Relaxed structures: Pnma TaVO5(100) on Fd-3m Si(111)

2 cells of TaVO5(100) on 6 of Si(111), with [001] along [1-21]; the film is strained by +4.0% and −4.3% in the plane and +0.5% along its normal. The learned potential PET-MAD placed the film on the substrate, for up to three pairs of terminations. DFT then relaxed up to 6 Å on each side of the interface, with the rest of the substrate held and the rest of the film rigid, and the same atoms of each slab alone.

The interface (6 H, 80 O, 96 Si, 16 Ta and 16 V atoms), relaxed in r2SCAN+rVV10:
214
Lattice="0 6.6516 0 -11.5209 0 0 0 0 64" pbc="T T F"
H -11.509 0.006 6.987
H -7.669 0.006 6.987
H -3.829 0.006 6.987
H -9.589 3.332 6.987
H -5.749 3.332 6.987
H -1.909 3.332 6.987
Si -11.512 0.004 8.481
Si -7.672 0.004 8.481
Si -3.832 0.004 8.481
Si -9.592 3.33 8.481
Si -5.752 3.33 8.481
Si -1.911 3.33 8.481
Si -9.593 1.111 9.237
Si -5.753 1.111 9.237
Si -1.913 1.111 9.237
Si -11.513 4.437 9.237
Si -7.673 4.437 9.237
Si -3.833 4.437 9.237
Si -9.591 1.112 11.586
Si -5.751 1.112 11.586
Si -1.911 1.112 11.586
Si -11.512 4.438 11.586
Si -7.671 4.438 11.586
Si -3.831 4.438 11.586
Si -11.511 2.22 12.366
Si -7.671 2.22 12.366
Si -3.831 2.22 12.366
Si -9.591 5.546 12.366
Si -5.751 5.546 12.366
Si -1.911 5.546 12.366
Si -7.681 2.217 14.713
Si -3.84 2.217 14.713
Si 0 2.217 14.713
Si -9.601 5.543 14.713
Si -5.76 5.543 14.713
Si -1.92 5.543 14.713
Si -7.681 0 15.497
Si -3.84 0 15.497
Si 0 0 15.497
Si -9.601 3.326 15.497
Si -5.76 3.326 15.497
Si -1.92 3.326 15.497
Si -7.681 0 17.848
Si -3.84 0 17.848
Si 0 0 17.848
Si -9.601 3.326 17.848
Si -5.76 3.326 17.848
Si -1.92 3.326 17.848
Si -9.601 1.109 18.632
Si -5.76 1.109 18.632
Si -1.92 1.109 18.632
Si -7.681 4.434 18.632
Si -3.84 4.434 18.632
Si 0 4.434 18.632
Si -9.601 1.109 20.984
Si -5.76 1.109 20.984
Si -1.92 1.109 20.984
Si -7.681 4.434 20.984
Si -3.84 4.434 20.984
Si 0 4.434 20.984
Si -7.681 2.217 21.768
Si -3.84 2.217 21.768
Si 0 2.217 21.768
Si -9.601 5.543 21.768
Si -5.76 5.543 21.768
Si -1.92 5.543 21.768
Si -7.681 2.217 24.119
Si -3.84 2.217 24.119
Si 0 2.217 24.119
Si -9.601 5.543 24.119
Si -5.76 5.543 24.119
Si -1.92 5.543 24.119
Si -7.681 0 24.903
Si -3.84 0 24.903
Si 0 0 24.903
Si -9.601 3.326 24.903
Si -5.76 3.326 24.903
Si -1.92 3.326 24.903
Si -3.844 6.645 27.224
Si -11.499 0.01 27.269
Si -7.709 0.012 27.269
Si -9.603 3.306 27.28
Si -5.78 3.352 27.262
Si -1.906 3.352 27.261
Si -5.754 1.109 27.962
Si -1.933 1.109 27.962
Si -3.843 4.448 28.041
Si -11.503 4.455 28.076
Si -7.705 4.456 28.077
Si -9.605 1.108 28.157
Si -5.621 1.191 30.291
Si -2.074 1.191 30.29
Si -3.847 4.29 30.452
Si -11.404 4.481 30.473
Si -7.812 4.482 30.475
Si -9.608 1.018 30.576
Si -5.768 5.563 30.682
Si -1.926 5.563 30.681
Si -7.594 2.202 31.066
Si -0.102 2.202 31.066
Si -3.847 2.186 31.502
Si -9.609 5.529 31.663
O -7.15 2.188 32.678
O -0.551 2.188 32.677
O -5.256 0.32 34.048
O -2.449 0.318 34.051
V -6.714 1.299 34.102
V -0.991 1.299 34.1
O -11.074 0.427 34.4
O -8.151 0.426 34.401
Ta -9.614 6.003 35.246
Ta -3.853 6.149 35.244
O -6.507 2.459 35.313
O -1.198 2.461 35.31
O -11.043 4.784 35.653
O -8.187 4.782 35.654
O -5.281 4.963 35.764
O -2.429 4.961 35.766
Ta -6.726 3.964 36.59
Ta -0.981 3.963 36.589
O -3.855 0.656 36.654
O -9.614 0.354 36.804
O -11.029 2.737 37.389
O -8.195 2.735 37.39
O -5.259 2.915 37.567
O -2.443 2.908 37.567
V -9.613 1.889 37.745
V -3.853 2.042 37.806
O -6.801 4.952 38.241
O -0.91 4.951 38.241
O -9.614 1.5 39.414
O -3.854 1.5 39.414
V -6.732 5.162 39.988
V -0.972 5.162 39.988
O -11.075 5.997 40.387
O -8.14 6.013 40.392
O -5.315 5.997 40.387
O -2.379 6.013 40.392
O -6.737 3.712 40.876
O -0.977 3.712 40.876
Ta -9.614 0.589 41.134
Ta -3.854 0.589 41.134
O -11.059 1.613 41.833
O -8.182 1.621 41.845
O -5.299 1.613 41.833
O -2.421 1.621 41.845
Ta -6.734 2.644 42.543
Ta -0.974 2.644 42.543
O -9.618 6.169 42.801
O -3.857 6.169 42.801
O -11.026 3.873 43.289
O -8.195 3.885 43.288
O -5.266 3.873 43.289
O -2.435 3.885 43.288
V -9.614 4.72 43.689
V -3.853 4.72 43.689
O -6.735 1.73 44.262
O -0.974 1.73 44.262
O -9.616 5.056 45.386
O -3.855 5.056 45.386
V -6.734 1.395 45.959
V -0.974 1.395 45.959
O -11.078 0.556 46.359
O -8.15 0.554 46.358
O -5.318 0.556 46.359
O -2.39 0.554 46.358
O -6.734 2.844 46.848
O -0.974 2.844 46.848
Ta -9.614 5.97 47.105
Ta -3.853 5.97 47.105
O -11.059 4.946 47.809
O -8.173 4.942 47.809
O -5.298 4.946 47.809
O -2.412 4.942 47.809
Ta -6.733 3.915 48.514
Ta -0.973 3.915 48.514
O -9.616 0.387 48.773
O -3.856 0.387 48.773
O -11.022 2.686 49.258
O -8.198 2.675 49.258
O -5.262 2.686 49.258
O -2.437 2.675 49.258
V -9.613 1.837 49.661
V -3.853 1.837 49.661
O -6.736 4.826 50.234
O -0.976 4.826 50.234
O -9.619 1.642 51.388
O -3.858 1.642 51.388
V -6.735 5.381 51.839
V -0.974 5.381 51.839
O -11.092 6.214 52.126
O -8.138 6.217 52.124
O -5.331 6.214 52.126
O -2.377 6.217 52.124
O -6.733 3.937 52.879
O -0.972 3.937 52.879
Ta -9.614 0.7 53.138
Ta -3.853 0.7 53.138
O -11.088 1.599 53.92
O -8.14 1.604 53.912
O -5.328 1.599 53.92
O -2.379 1.604 53.912
O -9.609 5.852 54.349
O -3.848 5.852 54.349
Ta -6.732 2.894 54.38
Ta -0.972 2.894 54.38
O -11.13 3.7 55.477
O -8.099 3.689 55.48
O -5.369 3.7 55.477
O -2.338 3.689 55.48
V -9.611 4.637 55.622
V -3.851 4.637 55.622
O -9.611 5.361 57.019
O -3.85 5.361 57.019

The strained slab of Pnma TaVO5(100) alone (80 O, 16 Ta and 16 V atoms), relaxed in r2SCAN+rVV10:
112
Lattice="0 6.6516 0 -11.5209 0 0 0 0 38.4" pbc="T T F"
O -6.743 2.042 6.982
O -0.983 2.042 6.982
V -6.738 1.34 8.386
V -0.978 1.34 8.386
O -10.989 0.413 8.552
O -8.245 0.409 8.56
O -5.229 0.413 8.552
O -2.484 0.409 8.56
O -6.737 2.585 9.637
O -0.976 2.585 9.637
Ta -9.621 6.24 9.635
Ta -3.861 6.24 9.635
O -11.036 4.967 10.121
O -8.215 4.959 10.126
O -5.275 4.967 10.121
O -2.454 4.959 10.126
Ta -6.741 4.042 10.881
Ta -0.981 4.042 10.881
O -9.624 0.62 11.149
O -3.864 0.621 11.149
O -11.016 2.915 11.882
O -8.208 2.899 11.886
O -5.256 2.915 11.882
O -2.448 2.899 11.886
V -9.618 2.072 12.179
V -3.857 2.072 12.179
O -6.744 4.973 12.649
O -0.984 4.973 12.649
O -9.622 1.533 13.792
O -3.861 1.533 13.792
V -6.74 5.195 14.366
V -0.98 5.195 14.366
O -11.083 6.03 14.765
O -8.147 6.046 14.77
O -5.322 6.03 14.765
O -2.387 6.046 14.77
O -6.745 3.745 15.254
O -0.985 3.745 15.254
Ta -9.622 0.622 15.512
Ta -3.861 0.622 15.512
O -11.067 1.645 16.211
O -5.307 1.645 16.211
O -8.189 1.654 16.223
O -2.429 1.654 16.223
Ta -6.742 2.676 16.921
Ta -0.981 2.676 16.921
O -9.626 6.202 17.179
O -3.865 6.202 17.179
O -11.034 3.906 17.667
O -8.203 3.918 17.666
O -5.273 3.906 17.667
O -2.442 3.918 17.666
V -9.621 4.753 18.067
V -3.861 4.753 18.067
O -6.742 1.763 18.64
O -0.982 1.763 18.64
O -9.624 5.089 19.764
O -3.863 5.089 19.764
V -6.742 1.427 20.337
V -0.981 1.427 20.337
O -11.086 0.589 20.737
O -8.158 0.587 20.736
O -5.326 0.589 20.737
O -2.398 0.587 20.736
O -6.742 2.876 21.226
O -0.981 2.876 21.226
Ta -9.622 6.002 21.483
Ta -3.861 6.002 21.483
O -11.066 4.979 22.187
O -8.18 4.975 22.187
O -5.306 4.979 22.187
O -2.42 4.975 22.187
Ta -6.741 3.948 22.892
Ta -0.981 3.948 22.892
O -9.624 0.42 23.151
O -3.863 0.42 23.151
O -11.03 2.718 23.636
O -8.206 2.707 23.636
O -5.27 2.718 23.636
O -2.445 2.707 23.636
V -9.621 1.87 24.039
V -3.86 1.87 24.039
O -6.744 4.859 24.612
O -0.983 4.859 24.612
O -9.626 1.675 25.766
O -3.866 1.675 25.766
V -6.743 5.414 26.217
V -0.982 5.414 26.217
O -11.1 6.246 26.503
O -8.146 6.25 26.502
O -5.339 6.246 26.503
O -2.385 6.25 26.502
O -6.74 3.969 27.257
O -0.98 3.969 27.257
Ta -9.621 0.732 27.516
Ta -3.861 0.732 27.516
O -11.096 1.632 28.298
O -8.147 1.637 28.29
O -5.335 1.632 28.298
O -2.387 1.637 28.29
O -9.616 5.885 28.727
O -3.856 5.885 28.727
Ta -6.74 2.927 28.758
Ta -0.979 2.927 28.758
O -11.138 3.733 29.855
O -8.106 3.721 29.858
O -5.377 3.733 29.855
O -2.346 3.721 29.858
V -9.619 4.67 30
V -3.859 4.67 30
O -9.618 5.394 31.397
O -3.858 5.394 31.397
